Relaxed structures from a DFT study of interstitial H in amorphous InGaZnO4 (cooled at 270 K/ps)

They can include metastable forms and reference structures, such as a clean host or a free molecule. Learned potentials proposed many of the starting structures, and made any amorphous part.

A periodic cell (24 Ga, 1 H, 24 In, 96 O and 24 Zn atoms, charge +1), relaxed in r2SCAN:
169
Lattice="13.0541 0 0 0 13.0541 0 0 0 13.0541" pbc="T T T"
O 9.692 2.013 0.232
O 11.216 4.197 0.206
In 4.7 6.849 0.437
O 4.281 11.761 0.444
O 10.018 11.763 0.432
O 9.696 8.168 0.742
O 7.232 10.227 0.712
Zn 3.707 3.451 1.025
Zn 6.691 4.558 0.993
O 0.325 12.196 1.012
In 2.451 12.69 1.002
O 0.041 2.375 1.084
O 4.803 9.048 1.095
Zn 9.358 0.331 1.256
Ga 11.231 2.597 1.252
O 2.199 9.97 1.289
In 9.19 10.098 1.331
O 8.752 4.883 1.371
Ga 0.402 10.109 1.606
Zn 6.578 1.571 1.705
O 6.239 6.282 1.748
O 3.037 1.577 1.82
Zn 12.311 6.977 1.761
Zn 9.377 6.687 1.948
O 5.617 3.213 1.95
O 0.481 5.228 1.994
In 5.642 10.885 2.021
O 3.214 7.083 2.337
Ga 3.352 8.902 2.303
O 10.994 0.71 2.4
O 12.914 8.595 2.516
Ga 12.511 12.82 2.558
O 5.679 13.044 2.569
O 8.235 1.115 2.65
In 1.405 2.521 2.71
O 2.888 4.183 2.79
Ga 2.021 5.832 2.914
O 10.993 3.275 2.991
O 2.806 12.231 3.048
Zn 9.2 4.266 3.106
O 11.01 6.311 3.072
O 9.944 9.946 3.213
H 3.329 11.354 3.178
O 12.877 11.111 3.261
Zn 4.048 0.686 3.434
Ga 6.628 6.407 3.503
O 4.056 10.117 3.483
Zn 4.717 3.727 3.602
O 8.44 6.197 3.708
O 7.005 10.819 3.684
O 0.543 0.691 3.764
In 12.368 4.787 3.807
In 9.915 1.549 4.104
In 11.83 9.323 4.144
In 7.066 13.007 4.203
Zn 1.323 11.892 4.314
O 5.482 5.263 4.435
O 0.98 6.226 4.406
O 6.036 7.909 4.4
O 0.776 3.267 4.631
O 4.003 2.205 4.708
Ga 9.271 10.796 4.693
O 9.077 12.637 4.7
O 9.041 3.368 4.769
Ga 6.573 9.56 4.998
In 9.946 6.415 5.178
Zn 12.977 1.635 5.439
In 4.452 6.808 5.411
Zn 3.359 9.995 5.352
O 5.192 12.801 5.364
O 6.928 1.85 5.49
O 2.919 8.115 5.501
O 11.415 4.985 5.635
O 10.86 8.182 5.579
O 0.388 9.218 5.558
O 10.944 10.843 5.646
Ga 1.165 7.566 5.697
O 2.316 11.518 5.838
O 11.153 1.426 5.926
O 8.2 9.835 5.856
In 2.511 3.112 6.003
Ga 5.28 1.433 6.154
Ga 7.959 3.217 6.215
O 5.2 9.855 6.214
O 3.366 5.073 6.296
Zn 10.586 12.53 6.469
O 1.339 1.376 6.872
Zn 5.091 4.457 6.865
O 6.918 4.513 6.928
O 8.946 6.899 6.939
Zn 9.519 8.771 6.89
Zn 12.403 10.215 6.867
Zn 5.024 11.735 6.956
Zn 1.29 12.463 7.128
In 12.607 4.847 7.245
O 4.36 2.619 7.284
O 0.879 6.631 7.315
O 9.193 0.438 7.362
O 5.277 6.817 7.35
O 12.332 12.194 7.58
O 1.387 3.861 7.744
Ga 10.434 1.863 7.752
O 9.091 3.177 7.77
O 5.894 0.453 7.902
In 7.267 6.422 7.923
Zn 2.488 5.59 8.014
In 4.962 8.777 8.129
O 11.94 3.028 8.31
Zn 7.752 13.006 8.391
Ga 1.16 2.206 8.615
O 12.682 9.29 8.57
O 4.621 10.821 8.591
O 9.721 9.69 8.656
O 6.952 8.453 8.81
O 1.82 11.719 8.771
O 3.103 8.333 8.944
Zn 12.989 7.326 8.966
O 11.948 5.716 9.056
In 4.738 1.639 9.167
Ga 12.145 12.836 9.325
O 10.693 0.918 9.418
Ga 8.519 3.678 9.462
Ga 8.085 9.703 9.519
In 1.727 9.792 9.467
O 7.374 11.442 9.534
O 7.524 5.193 9.599
O 2.749 2.052 9.697
Ga 11.249 9.761 9.66
O 0.497 0.903 9.808
O 3.022 5.466 9.826
Ga 11.715 4.107 9.894
Ga 5.573 11.368 10.023
O 8.028 2.028 10.307
O 11.777 11.364 10.418
In 2.436 12.782 10.404
O 5.268 2.966 10.639
O 10.048 3.721 10.634
Zn 2.842 7.21 10.564
O 0.901 8.049 10.555
O 4.679 12.936 10.556
O 11.166 8.493 11.024
O 13.022 3.671 11.073
In 3.483 3.998 11.165
O 2.282 10.797 11.239
In 10.077 1.621 11.267
Zn 7.303 5.987 11.342
O 8.402 9.161 11.307
O 5.471 10.134 11.388
Ga 6.789 2.573 11.606
O 9.252 6.172 11.793
O 11.868 0.75 12.031
In 0.616 1.886 12.034
Ga 9.666 7.91 11.956
Ga 12.809 8.296 11.974
O 2.201 0.59 12.243
O 6.325 7.382 12.164
O 7.564 4.109 12.281
O 3.26 7.78 12.291
Ga 6.763 9.155 12.303
Zn 5.144 0.018 12.465
In 3.582 9.849 12.508
In 11.883 11.785 12.503
O 2.06 3.587 12.676
Ga 9.48 4.548 12.698
O 6.489 1.245 12.822
O 4.554 4.799 12.866
O 12.697 6.769 12.932
In 0.209 4.738 12.951
O 12.611 9.842 12.989

A periodic cell (24 Ga, 1 H, 24 In, 96 O and 24 Zn atoms, charge +1), relaxed in HSE06:
169
Lattice="13.0541 0 0 0 13.0541 0 0 0 13.0541" pbc="T T T"
O 9.708 2.014 0.223
O 11.196 4.219 0.214
O 10.026 11.751 0.441
In 4.741 6.905 0.475
O 4.269 11.772 0.46
O 7.231 10.235 0.737
O 9.676 8.18 0.75
O 0.043 2.419 1.035
Zn 3.706 3.455 1.048
Zn 6.683 4.591 1.025
O 0.318 12.203 0.989
In 2.436 12.71 0.97
O 4.796 9.068 1.114
Zn 9.374 0.34 1.248
Ga 11.232 2.618 1.246
O 2.181 9.946 1.272
In 9.186 10.106 1.34
O 8.742 4.894 1.386
Ga 0.389 10.099 1.589
Zn 6.586 1.585 1.723
O 3.008 1.582 1.806
O 6.263 6.326 1.788
Zn 12.304 6.956 1.759
O 5.615 3.222 1.966
O 0.483 5.215 1.992
Zn 9.348 6.703 1.969
In 5.623 10.889 2.036
O 3.194 7.091 2.312
Ga 3.328 8.906 2.299
O 10.997 0.72 2.397
O 12.866 8.598 2.494
Ga 12.499 12.809 2.531
O 5.677 13.052 2.578
O 8.239 1.103 2.65
In 1.381 2.529 2.68
O 2.878 4.176 2.787
Ga 2.025 5.827 2.896
O 11.023 3.271 2.993
O 2.804 12.239 3.012
Zn 9.261 4.293 3.116
O 10.996 6.274 3.064
O 9.93 9.976 3.212
O 12.871 11.105 3.227
H 3.31 11.363 3.153
Zn 4.038 0.701 3.407
Ga 6.629 6.42 3.547
O 4.018 10.119 3.478
Zn 4.71 3.735 3.612
O 0.532 0.698 3.715
O 8.44 6.198 3.743
O 6.954 10.821 3.691
In 12.377 4.793 3.813
In 9.902 1.538 4.097
In 11.818 9.327 4.13
In 7.061 12.999 4.198
Zn 1.322 11.918 4.269
O 5.446 5.288 4.435
O 0.991 6.21 4.389
O 6.045 7.906 4.463
O 0.787 3.261 4.607
O 4 2.202 4.712
Ga 9.289 10.804 4.713
O 9.058 12.635 4.687
O 9.058 3.357 4.763
Ga 6.561 9.574 5.013
In 9.944 6.418 5.199
Zn 12.966 1.633 5.395
Zn 3.351 9.981 5.352
O 5.212 12.801 5.384
O 6.921 1.869 5.464
In 4.454 6.806 5.459
O 2.913 8.09 5.506
O 10.766 8.226 5.52
O 11.45 5.038 5.639
O 0.333 9.136 5.563
O 10.968 10.86 5.628
Ga 1.168 7.523 5.7
O 2.229 11.453 5.812
O 11.148 1.429 5.901
O 8.184 9.874 5.864
In 2.512 3.099 5.982
Ga 5.295 1.432 6.15
Ga 7.948 3.233 6.188
O 5.186 9.862 6.229
O 3.367 5.041 6.322
Zn 10.637 12.544 6.465
O 1.346 1.331 6.789
Zn 5.102 4.426 6.868
O 6.925 4.565 6.862
Zn 9.475 8.77 6.892
Zn 12.395 10.186 6.864
O 8.953 6.889 6.964
Zn 5.089 11.739 6.98
Zn 1.284 12.42 7.133
O 9.217 0.418 7.346
O 4.401 2.61 7.29
In 12.593 4.817 7.271
O 0.885 6.581 7.318
O 5.277 6.837 7.379
O 12.324 12.185 7.6
Ga 10.394 1.871 7.745
O 9.012 3.143 7.774
O 1.373 3.778 7.753
O 5.949 0.455 7.905
In 7.263 6.426 7.918
Zn 2.468 5.518 8.029
In 4.972 8.795 8.145
O 11.822 3.074 8.285
Zn 7.795 12.979 8.394
Ga 1.244 2.08 8.543
O 12.679 9.279 8.579
O 4.668 10.833 8.613
O 9.728 9.671 8.665
O 6.957 8.457 8.816
O 1.782 11.708 8.797
Zn 13.001 7.321 8.963
O 3.115 8.379 8.951
O 11.979 5.704 9.077
In 4.821 1.627 9.175
Ga 12.111 12.852 9.332
O 10.646 0.922 9.423
O 2.805 1.719 9.514
Ga 8.502 3.682 9.467
Ga 8.101 9.692 9.53
In 1.721 9.8 9.486
O 7.41 11.431 9.55
O 7.498 5.193 9.589
Ga 11.253 9.756 9.667
O 0.43 0.959 9.784
O 3.037 5.475 9.839
Ga 11.699 4.096 9.896
Ga 5.616 11.366 10.047
O 7.994 2.056 10.329
O 11.756 11.366 10.416
In 2.503 12.77 10.383
Zn 2.855 7.248 10.547
O 10.028 3.724 10.63
O 0.909 8.062 10.559
O 4.755 12.932 10.583
O 5.22 2.971 10.676
O 11.171 8.489 11.033
O 12.981 3.663 11.105
O 2.345 10.8 11.226
In 10.07 1.638 11.265
In 3.577 4.159 11.266
Zn 7.316 6.002 11.337
O 8.414 9.166 11.317
O 5.499 10.148 11.418
Ga 6.773 2.598 11.631
O 9.256 6.183 11.795
O 11.848 0.734 12.009
In 0.586 1.869 11.981
Ga 9.672 7.917 11.969
Ga 12.811 8.283 11.976
O 2.152 0.578 12.209
O 6.359 7.399 12.195
O 7.551 4.132 12.296
O 3.327 7.788 12.274
Ga 6.788 9.171 12.32
Zn 5.185 -0.001 12.486
In 3.602 9.853 12.514
In 11.87 11.779 12.493
O 2.099 3.626 12.642
Ga 9.464 4.572 12.717
O 6.489 1.27 12.842
O 4.606 4.854 12.946
O 12.727 6.758 12.932
In 0.203 4.717 12.958
O 12.621 9.846 12.966

A periodic cell (24 Ga, 24 In, 96 O and 24 Zn atoms), relaxed in r2SCAN:
168
Lattice="13.0541 0 0 0 13.0541 0 0 0 13.0541" pbc="T T T"
O 11.226 4.258 0.232
O 9.767 2.016 0.33
O 4.35 11.827 0.265
In 4.695 6.83 0.412
O 10.003 11.787 0.505
O 7.2 10.308 0.637
O 9.667 8.207 0.776
Zn 3.746 3.431 0.964
Zn 6.727 4.606 1.002
In 2.526 12.655 1.021
O 0.318 12.21 1.054
O 0.082 2.406 1.162
O 4.755 9.224 1.224
O 2.207 10.063 1.168
Ga 11.29 2.676 1.295
Zn 9.45 0.356 1.384
O 8.787 4.9 1.382
In 9.111 10.129 1.375
Ga 0.436 10.184 1.566
O 3.101 1.597 1.675
Zn 6.64 1.714 1.722
O 6.278 6.341 1.703
Zn 12.31 7.003 1.727
In 5.578 11.085 1.906
O 5.67 3.34 2.045
O 0.401 5.301 1.973
Zn 9.398 6.688 1.972
O 3.092 7.045 1.955
Ga 3.191 8.877 2.191
O 13.003 8.612 2.436
O 5.774 0.125 2.507
O 11.086 0.666 2.556
O 2.86 4.249 2.608
O 8.298 1.236 2.682
Ga 12.614 12.79 2.68
In 1.592 2.486 2.811
Ga 2.01 5.863 2.784
O 3.226 12.086 2.908
O 10.972 3.324 3.017
Zn 9.142 4.229 3.136
O 11.04 6.449 3.136
O 10.016 9.979 3.211
O 0.049 11.08 3.322
Zn 4.121 0.713 3.402
Ga 6.643 6.444 3.467
Zn 4.581 3.89 3.595
O 6.908 10.933 3.57
O 8.445 6.133 3.736
O 0.74 0.648 3.806
In 12.4 4.78 3.809
O 3.375 9.073 3.948
In 11.938 9.316 4.049
Zn 1.8 11.998 4.138
In 7.102 0.002 4.163
In 9.968 1.575 4.171
O 6.325 8.098 4.155
O 1.071 6.208 4.35
O 3.646 2.316 4.384
O 5.212 5.609 4.356
O 0.726 3.267 4.619
Ga 9.484 10.887 4.719
O 9.109 12.666 4.651
O 9.055 3.372 4.83
Ga 6.7 9.711 4.932
In 10.007 6.511 5.146
In 4.496 7.643 5.124
Zn 13.03 1.627 5.441
Zn 2.307 9.674 5.431
O 5.224 12.782 5.371
O 6.925 1.823 5.476
O 0.452 8.966 5.538
O 11.458 5.098 5.629
O 10.886 8.343 5.648
O 11.166 10.931 5.576
Ga 1.236 7.251 5.839
O 8.295 9.99 5.811
O 2.387 11.521 5.904
O 11.207 1.454 5.953
O 5.218 9.655 6.029
In 2.561 2.98 6.064
Ga 7.894 3.226 6.214
O 3.218 4.939 6.325
Zn 5.071 4.996 6.344
O 2.851 7.985 6.331
Ga 5.52 1.185 6.447
Zn 4.387 11.422 6.473
Zn 10.799 12.545 6.547
O 6.814 4.541 6.804
Zn 12.122 9.682 6.779
O 1.318 1.299 6.909
O 8.94 6.914 6.879
Zn 9.36 8.781 6.919
O 5.377 6.923 7.057
O 4.241 2.251 7.202
Zn 1.144 12.387 7.161
O 9.281 0.367 7.324
In 12.494 4.741 7.319
O 0.747 6.465 7.43
O 12.317 12.241 7.741
Ga 10.364 1.85 7.786
O 8.964 3.125 7.804
O 1.27 3.763 7.804
In 7.251 6.394 7.858
Zn 2.461 5.426 8.024
In 4.952 8.768 8.044
O 6.176 0.636 8.121
O 4.698 10.859 8.332
O 11.75 3.032 8.379
Zn 7.914 12.949 8.459
O 12.634 9.224 8.56
O 9.713 9.709 8.644
Ga 1.222 2.132 8.655
O 6.974 8.433 8.747
O 1.928 11.674 8.727
O 11.821 5.69 9.121
Zn 12.928 7.243 9.067
In 4.721 1.673 9.174
O 3.256 8.446 9.159
Ga 12.075 12.901 9.446
O 10.575 0.917 9.503
Ga 8.485 3.675 9.507
Ga 8.067 9.687 9.509
In 1.721 9.772 9.464
O 7.398 11.422 9.541
O 7.532 5.226 9.575
Ga 11.239 9.796 9.662
O 0.512 0.885 9.848
O 2.753 2.131 9.779
O 2.939 5.479 9.844
Ga 5.547 11.399 9.825
Ga 11.653 4.093 9.975
O 8.027 2.059 10.401
In 2.393 12.735 10.421
O 11.743 11.368 10.472
O 4.628 12.922 10.461
O 5.266 3.025 10.614
Zn 2.873 7.208 10.597
O 0.895 8.049 10.554
O 9.988 3.754 10.734
O 11.16 8.519 11.021
O 12.973 3.635 11.115
In 3.443 3.982 11.132
O 5.477 10.158 11.237
Zn 7.307 6.054 11.319
O 8.41 9.177 11.29
O 2.204 10.78 11.251
In 10.042 1.642 11.36
Ga 6.755 2.674 11.621
O 9.248 6.229 11.802
O 11.88 0.748 12.009
Ga 9.673 7.959 11.987
Ga 12.806 8.34 11.971
In 0.638 1.89 12.128
O 6.314 7.444 12.152
Ga 6.753 9.225 12.233
Zn 5.156 0.138 12.332
O 2.18 0.542 12.255
O 7.563 4.194 12.285
O 3.334 7.857 12.281
In 3.644 9.91 12.436
In 11.856 11.811 12.56
O 2.038 3.613 12.653
Ga 9.497 4.604 12.688
O 6.428 1.377 12.848
O 4.568 4.785 12.814
In 0.219 4.765 12.944
O 12.667 6.795 12.891
O 12.577 9.867 12.994

A periodic cell (24 Ga, 24 In, 96 O and 24 Zn atoms), relaxed in HSE06:
168
Lattice="13.0541 0 0 0 13.0541 0 0 0 13.0541" pbc="T T T"
O 11.216 4.294 0.231
O 9.81 2.007 0.328
O 4.342 11.841 0.281
In 4.695 6.819 0.398
O 10.018 11.778 0.503
O 7.215 10.306 0.651
O 9.661 8.216 0.776
Zn 3.732 3.444 0.957
Zn 6.74 4.61 1.019
In 2.514 12.666 1.018
O 0.309 12.203 1.063
O 0.067 2.406 1.153
O 4.758 9.249 1.234
O 2.204 10.042 1.177
Ga 11.29 2.725 1.288
Zn 9.486 0.359 1.393
O 8.787 4.899 1.384
In 9.127 10.135 1.371
Ga 0.437 10.187 1.563
O 3.069 1.61 1.664
Zn 6.645 1.703 1.72
O 6.255 6.338 1.712
Zn 12.314 6.998 1.729
O 3.085 7.042 1.932
In 5.59 11.095 1.898
O 5.671 3.335 2.034
O 0.396 5.293 1.959
Zn 9.389 6.691 1.973
Ga 3.203 8.868 2.19
O 12.937 8.638 2.421
O 5.767 0.124 2.516
O 11.077 0.627 2.61
O 2.849 4.242 2.598
O 8.297 1.214 2.681
Ga 12.615 12.783 2.692
In 1.569 2.492 2.797
Ga 2.008 5.856 2.76
O 3.199 12.115 2.898
O 10.98 3.32 3.018
Zn 9.169 4.239 3.147
O 11.029 6.418 3.127
O 10.003 10.015 3.211
O 0.058 11.08 3.329
Zn 4.104 0.743 3.356
Ga 6.636 6.451 3.471
Zn 4.579 3.895 3.578
O 6.876 10.939 3.573
O 8.438 6.137 3.74
O 0.736 0.657 3.801
In 12.403 4.78 3.808
O 3.372 9.055 3.945
In 11.92 9.352 4.044
In 7.084 0 4.169
In 9.951 1.552 4.181
O 6.319 8.099 4.16
Zn 1.801 12.016 4.151
O 1.074 6.195 4.324
O 3.656 2.322 4.381
O 5.205 5.617 4.356
O 0.725 3.267 4.598
Ga 9.473 10.901 4.732
O 9.072 12.668 4.675
O 9.051 3.345 4.826
Ga 6.687 9.716 4.926
In 10.011 6.516 5.138
In 4.501 7.656 5.131
Zn 13.026 1.64 5.439
Zn 2.285 9.644 5.42
O 5.262 12.756 5.413
O 6.916 1.821 5.487
O 0.434 8.931 5.517
O 11.472 5.123 5.623
O 10.861 8.352 5.619
O 11.154 10.924 5.589
Ga 1.229 7.223 5.819
O 8.28 9.986 5.799
O 2.375 11.49 5.907
O 11.203 1.448 5.951
O 5.215 9.639 6.034
In 2.582 2.951 6.06
Ga 7.889 3.222 6.21
Zn 5.078 5.02 6.337
O 2.841 7.949 6.304
O 3.231 4.885 6.358
Ga 5.539 1.162 6.474
Zn 4.377 11.403 6.475
Zn 10.834 12.541 6.569
O 6.824 4.55 6.789
Zn 12.109 9.621 6.765
O 1.335 1.298 6.897
O 8.939 6.908 6.863
Zn 9.334 8.78 6.912
O 5.394 6.933 7.057
O 4.226 2.187 7.215
Zn 1.162 12.384 7.186
In 12.478 4.746 7.323
O 9.311 0.339 7.358
O 0.74 6.451 7.414
Ga 10.352 1.849 7.786
O 8.934 3.1 7.808
O 1.238 3.745 7.801
In 7.262 6.384 7.846
O 12.338 12.266 7.765
Zn 2.436 5.394 8.03
In 4.98 8.766 8.05
O 6.198 0.657 8.153
O 4.729 10.844 8.336
O 11.697 3.07 8.365
Zn 7.921 12.939 8.471
Ga 1.261 2.12 8.646
O 12.628 9.226 8.557
O 9.713 9.692 8.648
O 1.952 11.669 8.749
O 6.985 8.424 8.751
O 11.836 5.698 9.124
Zn 12.938 7.254 9.054
O 3.272 8.456 9.14
In 4.73 1.672 9.187
O 10.593 0.949 9.516
Ga 8.485 3.673 9.508
Ga 8.073 9.681 9.515
In 1.752 9.775 9.479
Ga 12.08 12.92 9.466
O 7.537 5.228 9.562
O 7.399 11.409 9.551
Ga 11.242 9.802 9.659
O 0.533 0.891 9.836
O 2.77 2.139 9.779
O 2.938 5.477 9.849
Ga 5.552 11.39 9.835
Ga 11.642 4.103 9.966
O 8.041 2.075 10.427
In 2.398 12.729 10.437
O 0.902 8.07 10.544
O 11.73 11.375 10.47
O 4.627 12.916 10.461
O 5.263 3.021 10.624
Zn 2.894 7.219 10.582
O 9.983 3.771 10.737
O 11.163 8.533 11.029
O 12.931 3.627 11.131
In 3.44 3.985 11.124
Zn 7.31 6.062 11.306
O 8.406 9.177 11.295
O 5.484 10.175 11.266
O 2.24 10.779 11.253
In 10.062 1.666 11.361
Ga 6.757 2.682 11.628
O 9.244 6.248 11.801
O 11.893 0.731 11.976
Ga 9.677 7.972 11.988
Ga 12.814 8.348 11.963
In 0.627 1.897 12.125
O 6.323 7.448 12.166
Ga 6.757 9.228 12.247
Zn 5.171 0.124 12.326
O 2.143 0.531 12.256
O 7.558 4.204 12.29
O 3.373 7.87 12.264
In 3.653 9.915 12.457
O 2.015 3.623 12.622
In 11.857 11.809 12.554
Ga 9.488 4.63 12.683
O 6.428 1.378 12.843
O 4.538 4.792 12.8
In 0.212 4.779 12.925
O 12.701 6.806 12.887
O 12.607 9.882 12.973

A periodic cell (24 Ga, 1 H, 24 In, 96 O and 24 Zn atoms, charge +1), relaxed in r2SCAN:
169
Lattice="13.0541 0 0 0 13.0541 0 0 0 13.0541" pbc="T T T"
O 9.669 2.036 0.235
O 11.192 4.223 0.212
O 4.281 11.77 0.408
O 10.004 11.77 0.446
In 4.703 6.901 0.489
O 7.169 10.286 0.746
O 9.662 8.186 0.77
O 0.037 2.438 1.038
Zn 6.691 4.619 1.016
O 0.309 12.191 1
In 2.46 12.728 0.997
Zn 3.738 3.462 1.052
O 4.793 9.065 1.054
Ga 11.221 2.614 1.242
Zn 9.353 0.346 1.255
O 2.199 9.929 1.311
In 9.125 10.121 1.325
O 8.746 4.915 1.385
Ga 0.408 10.111 1.62
Zn 6.603 1.619 1.712
O 3.059 1.675 1.74
O 6.25 6.332 1.813
Zn 12.334 6.987 1.778
O 5.658 3.258 1.988
O 0.485 5.231 2.007
Zn 9.378 6.708 1.983
In 5.543 10.964 2.075
Ga 3.388 8.928 2.331
O 11.001 0.738 2.377
O 3.224 7.098 2.351
Ga 12.495 12.81 2.541
O 5.702 0.048 2.577
O 12.912 8.603 2.564
O 8.253 1.151 2.653
In 1.407 2.541 2.671
O 2.896 4.202 2.816
Ga 2.033 5.843 2.911
O 2.896 12.272 2.945
O 10.987 3.299 2.983
Zn 9.182 4.277 3.119
O 11.024 6.36 3.107
O 9.867 9.923 3.21
O 12.857 11.107 3.251
Zn 4.014 0.701 3.375
O 4.303 9.926 3.544
Zn 4.722 3.735 3.618
Ga 6.647 6.395 3.568
O 0.535 0.724 3.703
O 7.048 10.868 3.706
In 12.364 4.791 3.804
O 8.465 6.187 3.75
In 9.92 1.574 4.085
In 11.748 9.366 4.104
Zn 1.485 11.978 4.108
In 7.059 0.005 4.214
O 0.984 6.231 4.405
O 5.462 5.268 4.485
O 6.118 7.864 4.538
O 0.769 3.27 4.614
O 3.997 2.192 4.693
Ga 9.163 10.818 4.654
O 9.075 12.667 4.691
O 9.044 3.376 4.781
Ga 6.528 9.59 4.976
In 9.983 6.452 5.203
Zn 3.48 10.095 5.275
Zn 12.96 1.621 5.382
In 4.44 6.85 5.435
O 5.189 12.781 5.417
O 6.894 1.885 5.459
O 2.905 8.172 5.517
O 11.436 5.011 5.641
O 10.898 8.237 5.649
H 1.051 9.918 5.645
O 10.896 10.864 5.577
Ga 1.224 7.476 5.739
O 0.346 9.166 5.668
O 1.911 11.14 5.737
O 11.145 1.435 5.906
O 8.158 9.86 5.873
In 2.504 3.094 5.968
Ga 5.261 1.438 6.144
Ga 7.942 3.228 6.21
O 3.328 5.079 6.286
O 5.208 9.896 6.251
Zn 10.549 12.559 6.41
O 1.32 1.267 6.776
Zn 5.081 4.461 6.793
O 6.905 4.53 6.922
O 8.939 6.897 6.947
Zn 9.415 8.774 6.904
Zn 12.062 10.112 6.934
Zn 5.192 11.762 7.047
Zn 1.157 12.353 7.065
O 9.162 0.462 7.328
O 4.362 2.634 7.27
In 12.601 4.781 7.261
O 0.875 6.579 7.339
O 5.241 6.831 7.383
O 12.226 12.143 7.597
Ga 10.394 1.864 7.748
O 1.38 3.759 7.733
O 9.054 3.182 7.772
O 5.955 0.488 7.915
In 7.239 6.43 7.916
Zn 2.485 5.51 8.024
In 4.949 8.799 8.156
O 11.872 3.008 8.304
Ga 1.183 2.055 8.528
Zn 7.8 13.043 8.476
O 12.605 9.247 8.569
O 4.66 10.842 8.63
O 9.696 9.688 8.679
O 1.822 11.69 8.694
O 6.951 8.463 8.813
O 3.071 8.353 8.925
Zn 12.956 7.292 8.983
O 11.94 5.677 9.056
In 4.775 1.647 9.167
Ga 12.058 12.822 9.329
O 10.594 0.892 9.428
In 1.676 9.794 9.443
O 2.751 1.763 9.532
Ga 8.487 3.691 9.461
O 7.495 5.209 9.602
Ga 8.065 9.709 9.563
O 7.395 11.464 9.585
Ga 11.211 9.738 9.708
O 0.415 0.884 9.774
O 3 5.479 9.833
Ga 11.688 4.073 9.899
Ga 5.592 11.381 10.079
O 7.965 2.045 10.298
In 2.45 12.761 10.349
O 11.751 11.345 10.438
Zn 2.823 7.249 10.543
O 0.867 8.056 10.546
O 10.013 3.717 10.634
O 4.717 12.952 10.577
O 5.206 2.994 10.665
O 12.986 3.653 11.088
O 11.143 8.477 11.062
O 2.271 10.79 11.203
In 10.042 1.625 11.279
In 3.543 4.149 11.261
Zn 7.294 6.012 11.343
O 8.375 9.181 11.354
O 5.449 10.096 11.378
Ga 6.755 2.612 11.616
O 9.242 6.182 11.79
O 11.832 0.746 12.031
In 0.594 1.867 11.995
Ga 9.631 7.919 11.992
Ga 12.8 8.288 11.991
O 2.151 0.557 12.206
O 6.335 7.387 12.212
O 7.545 4.137 12.291
O 3.255 7.764 12.279
Ga 6.719 9.174 12.365
Zn 5.157 0.044 12.482
In 3.55 9.851 12.506
In 11.875 11.78 12.518
O 2.073 3.632 12.651
Ga 9.459 4.567 12.709
O 6.481 1.29 12.837
O 4.605 4.843 12.949
In 0.199 4.72 12.96
O 12.71 6.765 12.953
O 12.61 9.83 13.008
